Relaxed crystal structures

Ca3Ti2O7 (I4/mmm), relaxed in r2SCAN:
{"group": "I4/mmm", "cell": {"a": 3.841, "c": 19.471}, "sites": [["Ca", "2b", 0, 0, 0.5], ["Ca", "4e", 0, 0, 0.3148], ["Ti", "4e", 0, 0, 0.1007], ["O", "2a", 0, 0, 0], ["O", "8g", 0, 0.5, 0.0987], ["O", "4e", 0, 0, 0.1997]]}
